Relaxed structures: amorphous Hf57Al26Ba17 oxynitride with 49% N

A learned potential made each cell by melting and quenching, and DFT then relaxed it at 0 K.

A cell of the glass, with its volume free (Al11Ba7Hf25N29O30), relaxed in r2SCAN+rVV10:
102
Lattice="11.4339 0 0 0 11.4339 0 0 0 11.4339" pbc="T T T"
O 2.234 6.402 0.024
O 10.867 5.729 0.177
N 11.018 2.813 0.547
Hf 9.967 1.068 0.576
Ba 4.732 5.608 0.59
O 9.003 8.343 0.556
N 11.158 10.83 0.738
N 8.658 4.101 0.752
Hf 8.653 6.172 0.765
Hf 3.862 1.83 0.947
Al 7.191 8.681 0.873
Hf 6.927 0.432 0.95
Al 0.784 6.505 1.042
Hf 1.785 10.043 1.283
N 2.573 0.491 1.457
N 6.922 6.965 1.578
N 0.446 8.191 1.631
Hf 10.261 9.311 1.841
N 8.599 1.315 2.009
O 3.499 3.591 2.018
N 7.162 10.151 2.012
N 5.745 1.924 2.193
Hf 7.618 3.192 2.193
Hf 10.631 4.049 2.163
O 1.055 5.261 2.298
O 9.738 5.924 2.495
O 4.332 6.554 2.933
Al 2.082 3.994 2.971
O 2.496 9.54 3.022
O 0.61 2.961 3.284
N 6.394 4.589 3.33
Ba 4.51 10.744 3.317
Hf 6.191 6.757 3.442
O 9.21 8.408 3.486
O 9.944 10.756 3.548
Hf 4.923 3.308 3.698
N 9.049 3.404 3.688
Al 9.491 6.76 3.999
Ba 2.085 7.357 3.959
Hf 7.945 9.934 3.983
Hf 9.435 1.26 4.067
O 6.143 8.714 4.266
N 2.926 3.92 4.6
N 7.847 0.398 4.908
O 10.943 6.559 4.93
N 7.913 6.369 4.975
Hf 7.822 4.275 5.147
Hf 1.103 2.372 5.192
N 6.102 2.843 5.424
O 2.391 1.002 5.74
N 10.758 1.506 5.671
N 5.132 10.906 5.919
O 7.975 9.178 5.996
Al 2.521 4.64 6.246
Hf 6.497 0.959 6.323
Ba 10.923 10.359 6.262
Hf 5.826 9.003 6.352
O 1.698 6.286 6.539
N 4.42 7.513 6.469
Al 8.204 7.492 6.454
N 9.402 4.244 6.553
N 0.853 3.744 6.685
Hf 11.056 5.554 6.666
N 2.141 9.654 6.755
Al 5.254 3.514 6.949
Hf 3.376 11.244 6.922
O 9.618 6.975 7.336
N 3.919 4.631 7.414
O 6.626 4.666 7.387
O 4.849 1.862 7.488
Hf 2.579 7.871 7.457
Hf 10.44 2.574 7.586
Hf 5.156 6.283 7.858
N 6.974 7.365 7.851
O 7.458 0.997 8.163
O 10.228 0.538 8.3
Hf 8.446 5.254 8.263
O 5.59 9.7 8.343
O 10.807 5.331 8.772
O 3.538 0.011 8.94
O 8.537 9.672 8.909
N 8.909 3.359 9.027
Al 8.72 11.388 9.02
O 1.412 7.808 9.112
Al 7 8.804 9.097
O 3.884 7.084 9.248
O 0.098 2.826 9.273
Ba 1.996 4.592 9.4
Hf 4.689 1.745 9.546
Al 7.672 2.215 9.612
Ba 10.404 7.965 9.729
O 6.181 2.999 9.976
Ba 1.255 0.751 10.14
O 8.543 6.01 10.151
Hf 4.676 10.094 10.266
Hf 10.257 4.056 10.443
Al 2.602 7.75 10.401
N 3.24 2.584 10.553
N 8.354 0.796 10.683
N 6.289 8.921 10.772
N 5.205 0.454 11.146
N 2.989 9.335 11.151

A cell of the glass, with its volume free (Al11Ba7Hf23N27O29), relaxed in r2SCAN+rVV10:
97
Lattice="11.1734 0 0 0 11.1734 0 0 0 11.1734" pbc="T T T"
O 9.943 0.623 0.141
Hf 0.203 10.326 0.064
Hf 9.662 7.659 0.306
Hf 7.25 5.45 0.462
N 3.564 2.68 0.651
N 5.715 6.63 0.799
N 1.767 0.069 1.031
O 7.191 0.844 0.989
Al 3.313 10.152 1.107
Hf 5.449 1.957 1.176
O 9.155 5.844 1.165
O 6.534 3.759 1.419
O 0.454 3.15 1.507
N 7.73 9.486 1.467
O 2.437 8.654 1.563
N 10.73 8.906 1.607
Hf 2.005 1.978 1.715
Ba 9.143 2.495 1.987
N 4.502 0.093 2.095
Hf 6.509 10.734 2.63
Ba 4.437 7.578 2.835
Hf 9.338 9.749 3.001
O 6.1 1.947 3.148
Hf 1.153 9.312 3.135
Ba 10.797 5.684 3.165
Hf 6.225 3.944 3.493
O 8.053 4.785 3.599
O 8.15 0.324 3.669
O 2.548 1.901 3.687
Al 3.569 0.377 3.773
O 4.605 4.971 3.827
N 10.936 10.794 3.759
N 6.125 9.299 4.093
N 2.8 9.962 4.147
N 8.957 8.304 4.3
N 0.746 7.894 4.641
N 1.812 4.765 4.86
Al 1.989 2.898 5.137
Al 3.514 5.41 5.108
Al 7.331 8.153 5.059
O 4.537 0.796 5.194
O 9.439 3.018 5.21
Hf 8.086 1.536 5.302
O 3.602 7.186 5.272
N 6.708 3.254 5.408
Al 11.168 0.246 5.461
Al 10.227 8.015 5.527
Hf 8.187 4.887 5.622
N 6.835 6.467 5.82
Hf 5.552 10.274 5.792
N 10.005 6.046 5.935
Hf 2.383 8.904 5.897
N 0.735 1.875 6.054
O 9.432 0.371 6.314
O 3.317 3.06 6.347
Hf 0.847 6.078 6.272
Hf 5.266 2.335 6.423
N 1.017 10.394 6.627
N 7.02 9.033 6.734
N 6.734 0.712 6.788
Hf 5.142 7.36 6.82
O 4.082 5.445 6.902
N 4.202 9.253 6.892
Hf 10.668 3.171 7.047
O 9.87 8.913 7.192
N 1.388 7.68 7.468
O 8.563 3.811 7.612
Al 2.803 4.321 7.601
N 0.947 4.499 7.612
Hf 8.156 10.445 7.615
Al 0.374 9.163 7.89
Hf 1.228 0.713 8.088
N 5.437 3.321 8.19
Ba 8.533 6.84 8.208
O 2.953 1.482 8.743
N 10.989 2.037 8.758
Al 5.115 5.159 8.8
N 5.342 7.028 8.847
Ba 4.609 10.712 9.003
Hf 7.294 2.937 9.054
O 8.289 0.896 9.169
N 3.342 4.665 9.365
N 0.989 10.178 9.353
O 6.983 9.771 9.514
Hf 3.967 2.799 9.814
O 6.711 4.782 9.791
Al 9.694 1.696 9.914
Ba 2.459 7.421 9.911
O 5.788 1.922 10.314
Ba 0.385 4.388 10.346
O 9.598 9.39 10.28
O 11.06 6.881 10.394
O 8.865 3.144 10.507
O 7.872 7.215 10.537
Hf 5.972 8.008 10.568
Hf 8.097 10.611 10.964
O 4.396 9.327 11.053

A cell of the glass, with its volume free (Al11Ba8Hf24N29O29), relaxed in r2SCAN+rVV10:
101
Lattice="11.3375 0 0 0 11.3375 0 0 0 11.3375" pbc="T T T"
N 2.151 9.614 0.257
O 5.032 4.849 0.366
O 3.038 6.761 0.477
Ba 1.857 3.924 0.633
Ba 10.26 10.215 0.74
Hf 9.646 2.821 0.79
O 8.831 7.872 1.047
Hf 5.183 9.76 1.025
Hf 2.486 0.122 1.153
Hf 5.764 3.231 1.167
O 9.587 5.037 1.17
N 3.992 1.923 1.297
O 6.833 10.952 1.338
Hf 4.952 6.61 1.37
N 7.842 3.188 1.82
Hf 10.834 7.073 2.083
N 11.032 2.912 2.207
O 6.81 5.796 2.199
N 0.881 0.077 2.346
N 5.731 8.339 2.338
Al 8.34 4.919 2.466
N 3.884 10.603 2.49
N 0.851 5.64 2.659
Hf 7.573 7.666 2.859
Al 7.664 11.043 2.883
O 4.007 6.036 3.053
N 9.089 0.791 3.345
Hf 4.571 1.132 3.254
O 5.723 2.924 3.336
N 9.386 6.34 3.308
O 8.418 9.532 3.287
Hf 11.082 1.299 3.487
N 0.136 8.53 3.495
Al 2.383 5.863 3.614
Hf 7.722 2.372 3.713
Hf 10.94 4.465 3.831
O 6.506 0.518 3.938
Hf 1.454 10.085 3.873
N 8.801 4.084 4.352
N 3.27 1.457 4.712
O 0.483 2.787 4.773
O 2.115 7.122 4.819
N 7.131 7.29 4.792
Ba 4.896 8.831 4.752
Hf 9.733 9.913 4.847
O 2.666 4.543 4.869
Ba 5.565 5.014 4.974
N 0.065 11.075 4.974
Al 2.207 2.834 5.22
Al 0.324 7.434 5.224
Hf 8.831 6.471 5.347
O 2.655 9.921 5.515
N 11.217 5.623 5.619
O 10.006 8.097 5.71
O 7.478 2.459 6.039
Al 8.724 3.744 6.205
N 5.365 10.965 6.435
Hf 2.56 5.982 6.541
N 8.795 10.608 6.497
Hf 3.591 0.478 6.647
Hf 7.163 0.49 6.614
O 2.12 2.339 6.94
N 8.043 5.285 6.929
O 0.957 7.912 6.972
Al 2.518 8.899 7.01
O 10.16 3.376 7.147
N 3.743 7.501 7.116
O 4.066 4.597 7.241
Ba 11.225 1.094 7.321
Al 11.202 4.804 7.277
O 1.548 4.777 7.899
N 2.821 10.416 8.045
Al 3.046 3.362 8.063
O 4.274 1.812 8.188
Al 8.618 6.254 8.345
O 10.477 5.938 8.51
N 7.47 0.454 8.614
Ba 6.503 3.544 8.597
N 8.826 8.065 8.609
Ba 5.328 9.431 8.593
Hf 8.951 10.077 8.556
Hf 11.248 7.934 8.825
N 10.975 10.012 9.116
O 1.83 8.083 9.439
Ba 4.106 6.159 9.518
Hf 1.695 10.412 9.713
O 3.328 3.53 9.808
N 8.122 5.806 10.05
Hf 4.087 1.621 10.296
O 8.025 9.861 10.423
N 2.131 0.878 10.543
O 10.697 3.65 10.568
O 5.103 11.055 10.625
Hf 7.197 0.517 10.677
Hf 10.076 5.52 10.65
Hf 7.732 7.808 10.697
N 6.131 2.268 10.761
N 5.714 7.941 11.004
N 0.001 7.168 11.164
Al 1.796 7.848 11.239
O 9.063 1.055 11.334

A cell of the glass, with its volume free (Al11Ba7Hf25N29O30), relaxed in r2SCAN+rVV10:
102
Lattice="11.335 0 0 0 11.335 0 0 0 11.335" pbc="T T T"
N 1.884 4.679 0.001
Hf 3.906 5.244 0.099
O 0.232 7.122 0.1
O 9.343 1.142 0.208
O 4.704 3.32 0.156
Hf 7.189 5.993 0.349
O 8.753 7.399 0.346
Al 4.378 1.582 0.413
N 7.618 3.239 0.742
N 6.3 7.938 0.683
Al 1.694 3.003 0.936
O 3.302 10.04 0.982
N 10.055 4.917 1.127
Hf 7.54 1.071 1.189
Al 10.773 1.371 1.196
N 2.802 1.503 1.441
Hf 0.578 5.655 1.533
Ba 10.398 9.078 1.699
N 5.579 1.448 1.87
Hf 3.5 8.14 1.888
N 4.602 5.345 1.967
Hf 5.905 3.68 2.113
N 0.06 0.037 2.266
Hf 2.033 11.033 2.282
O 7.272 5.405 2.353
N 10.068 2.355 2.576
N 1.424 3.922 2.631
Hf 8.915 4.067 2.667
N 2.273 6.627 2.707
O 1.717 9.075 2.763
O 8.216 0.205 2.931
O 11.005 7.03 3.257
Hf 4.255 1.378 3.415
Hf 3.147 4.912 3.43
Ba 7.103 7.826 3.36
O 4.714 8.573 3.463
O 7.348 2.904 3.595
Al 0.018 3.239 3.649
Al 1.24 7.714 3.71
N 4.598 3.306 3.836
Hf 10.335 0.648 3.989
O 3.111 11.065 4.047
Al 7.303 1.205 4.077
N 10.058 4.495 4.294
O 5.712 0.586 4.585
N 0.328 1.935 4.92
O 10.556 10.264 4.924
Hf 10.62 6.193 5.178
Hf 4.557 9.559 5.236
O 1.111 7.722 5.449
N 3.395 5.197 5.524
O 8.163 0.952 5.594
O 6.504 9.532 5.705
Hf 4.665 3.615 5.901
O 8.939 6.928 5.873
N 3.098 2.345 6.384
N 0.634 5.215 6.402
Ba 1.298 10.653 6.424
Hf 1.195 3.216 6.491
N 3.925 8.114 6.518
Ba 8.827 3.352 6.586
Hf 2.296 6.496 6.624
Hf 6.448 0.211 6.659
O 6.225 4.497 6.828
Ba 9.15 9.342 6.859
N 4.396 10.841 7.071
O 5.648 1.966 7.278
Ba 6.532 6.863 7.443
O 11.008 2.425 7.48
Hf 3.744 1.244 7.969
Al 4.203 9.186 8.032
N 7.304 11.056 8.399
O 1.755 3.309 8.637
N 10.56 11.211 8.728
N 1.997 0.551 8.838
O 2.055 6.168 8.752
N 2.671 9.157 8.994
O 8.359 7.767 9.124
O 11.104 8.129 9.07
Hf 0.386 1.669 9.164
O 8.889 2.401 9.295
Ba 6.364 3.414 9.396
N 5.525 9.036 9.429
Al 1.264 4.697 9.562
O 10.84 4.918 9.635
Hf 8.795 0.396 9.657
Al 5.902 10.902 9.71
Al 10.942 9.777 9.765
Hf 1.723 7.725 10.038
N 4.489 0.719 10.075
Hf 9.879 6.69 10.115
O 8.379 5.182 10.157
N 5.565 5.885 10.297
Hf 2.717 10.666 10.304
Al 5.056 7.691 10.634
Hf 7.574 8.924 10.645
O 9.451 9.812 10.703
O 0.938 9.802 10.945
Hf 9.527 3.558 10.966
N 7.123 11.017 11.097
N 0.266 2.351 11.204
N 3.352 7.367 11.298

A cell of the glass, with its volume free (Al11Ba7Hf23N27O29), relaxed in r2SCAN+rVV10:
97
Lattice="11.1392 0 0 0 11.1392 0 0 0 11.1392" pbc="T T T"
O 0.177 0.327 0.05
N 6.376 5.454 0.321
N 6.194 2.442 0.403
N 8.944 2.994 0.483
Al 5.954 7.299 0.503
N 11.059 8.82 0.503
O 1.728 5.771 0.71
N 0.533 3.22 0.827
Hf 1.699 7.725 0.865
O 8.487 10.971 0.88
Hf 5.101 3.981 1.38
Hf 10.344 10.381 1.442
Ba 2.354 0.928 1.6
Hf 7.806 1.558 1.57
O 9.808 5.727 1.822
O 6.083 8.207 1.975
Hf 10.08 3.727 2.072
N 2.727 8.962 2.138
O 4.686 11.028 2.222
O 4.029 2.624 2.559
O 0.796 7.376 2.949
Hf 4.657 9.203 2.885
N 9.375 1.923 2.998
Ba 2.25 4.575 3.022
O 4.808 5.267 3.033
O 6.866 0.988 3.234
Al 10.543 6.365 3.273
N 0.124 10.414 3.261
Al 1.406 9.002 3.485
O 7.768 4.141 3.733
Hf 4.874 1.263 3.814
O 1.317 2.138 3.799
Hf 10.777 1.05 4.223
N 10.795 4.72 4.179
O 9.55 7.074 4.534
Hf 5.925 4.761 4.586
Hf 7.717 2.051 4.791
N 5.617 2.838 4.827
N 5.212 9.291 4.846
Ba 7.939 9.368 4.934
O 2.116 9.075 5.103
N 3.482 0.706 5.269
Hf 8.872 4.995 5.293
Al 2.159 1.957 5.4
O 7.076 6.147 5.597
N 9.218 0.96 5.667
Al 0.58 4.674 5.846
O 2.127 3.754 5.884
N 6.401 0.706 5.951
Al 10.552 7.301 6.052
N 0.732 1.101 6.193
Ba 3.927 7.322 6.284
N 10.587 9.122 6.251
Hf 4.888 10.641 6.306
N 7.608 3.606 6.428
O 4.716 4.726 6.392
Hf 1.189 10.239 6.437
N 0.984 6.389 6.489
O 10.503 3.736 6.778
O 9.477 6.079 6.944
Hf 5.716 2.545 6.979
Hf 10.187 1.58 7.283
Al 3.238 4.131 7.296
Hf 6.948 5.337 7.646
Al 9.696 9.324 7.797
N 3.617 2.443 7.898
O 8.005 8.89 7.883
O 5.298 9.488 7.982
Al 9.846 4.597 8.301
N 5.617 6.742 8.308
N 1.999 10.555 8.353
Hf 1.134 6.654 8.535
O 5.918 1.25 8.626
Al 6.483 8.284 8.574
N 10.161 10.967 8.591
Al 2.394 1.263 8.713
N 2.825 5.387 8.655
O 10.705 8.248 8.841
O 9.488 2.753 8.918
N 5.877 3.962 8.9
N 8.322 5.249 9.125
O 1.108 2.4 9.326
N 0.079 5.233 9.413
Ba 7.603 10.996 9.532
Hf 4.595 5.65 9.746
Hf 0.506 9.857 9.715
Hf 4.773 2.369 9.869
O 1.903 8.18 9.967
Ba 4.084 9.676 10.196
O 3.319 0.998 10.259
Hf 7.438 4.013 10.442
O 6.694 8.411 10.362
Hf 10.599 2.155 10.537
Hf 1.666 4.287 10.491
Ba 9.216 7.02 10.789
N 3.758 3.963 11.015
O 4.253 7.171 11.088

A cell of the glass, with its volume free (Al11Ba7Hf25N29O30), relaxed in r2SCAN+rVV10:
102
Lattice="11.4327 0 0 0 11.4327 0 0 0 11.4327" pbc="T T T"
N 6.526 0.787 0.114
O 9.262 1.021 0.136
O 9.783 3.779 0.148
N 4.636 3.211 0.529
N 1.562 4.496 0.702
N 2.82 10.018 0.694
O 0.304 8.224 0.797
Hf 6.096 5.002 1.011
Hf 0.591 10.095 1.039
O 0.319 1.614 1.251
Ba 2.548 7.221 1.416
Al 10.11 0.911 1.623
Hf 5.541 1.631 1.585
N 7.111 3.212 1.644
Hf 11.175 3.759 1.633
Ba 6.42 8.717 1.748
Hf 3.018 3.591 1.856
O 10.286 10.68 2.1
N 3.135 1.5 2.24
O 4.308 5.188 2.214
Al 3.223 11.035 2.206
N 6.851 6.009 2.722
O 10.544 5.232 2.852
N 9.963 2.2 2.96
N 1.508 10.66 2.969
Hf 1.204 1.36 3.111
N 1.409 3.631 3.258
N 4.778 10.887 3.25
Hf 8.088 2.742 3.385
O 4.548 7.861 3.389
O 6.741 1.263 3.534
Al 0.535 5.442 3.891
Hf 5.097 6.058 3.917
N 1.232 7.185 3.961
Ba 8.65 10.436 4.307
Hf 8.135 5.872 4.355
Hf 1.135 9.306 4.496
Hf 4.574 9.497 4.712
O 4.094 2.626 4.791
Hf 5.237 1.06 4.921
N 8.584 3.988 4.91
O 3.495 5.249 5.061
N 0.666 1.814 5.159
O 6.453 9.102 5.211
Hf 2.118 3.273 5.361
Hf 10.364 3.043 5.474
N 6.414 6.042 5.536
N 8.88 7.372 5.47
N 10.815 9.75 5.554
O 1.68 10.999 5.626
N 0.623 4.739 5.658
Hf 2.26 6.778 5.75
N 2.869 8.753 5.667
N 9.471 1.21 5.893
Hf 11.274 0.183 6.337
N 4.542 10.994 6.267
N 6.438 1.593 6.585
Hf 7.056 7.783 6.569
Hf 10.224 8.158 6.798
Ba 4.912 4.138 6.929
N 0.655 7.21 6.994
O 2.701 2.632 7.203
Hf 2.694 10.349 7.188
O 8.405 9.073 7.44
O 10.285 3.555 7.451
Hf 8.318 1.217 7.596
Hf 11.347 5.347 7.628
O 3.285 6.682 7.668
Hf 5.391 0.447 7.966
O 0.906 11.412 8.041
O 9.72 6.368 8.117
Ba 7.916 4.75 8.16
O 9.702 11.353 8.316
Al 1.807 7.313 8.528
N 6.163 7.27 8.475
Al 3.054 1.777 8.727
O 10.585 8.947 8.833
N 2.012 9.1 8.829
O 7.096 11.25 8.769
O 4.843 2.261 8.939
Al 8.996 9.809 8.937
N 3.56 11.402 8.89
Al 4.48 6.635 9.043
O 8.379 2.412 9.182
Al 0.49 10.052 9.151
N 0.99 5.785 9.324
N 4.192 4.91 9.61
O 2.032 2.609 9.832
Ba 11.069 1.783 9.853
Al 6.641 8.071 10.081
Al 5.111 3.469 10.224
Hf 2.272 4.516 10.218
O 3.658 7.629 10.281
Hf 3.506 9.686 10.28
N 8.098 9.246 10.441
O 6.769 4.096 10.526
Al 6.947 10.745 10.533
O 5.555 9.553 10.55
O 0.243 10.821 10.673
Ba 10.108 7.005 10.824
Hf 8.059 2.56 11.253
O 6.468 6.84 11.427
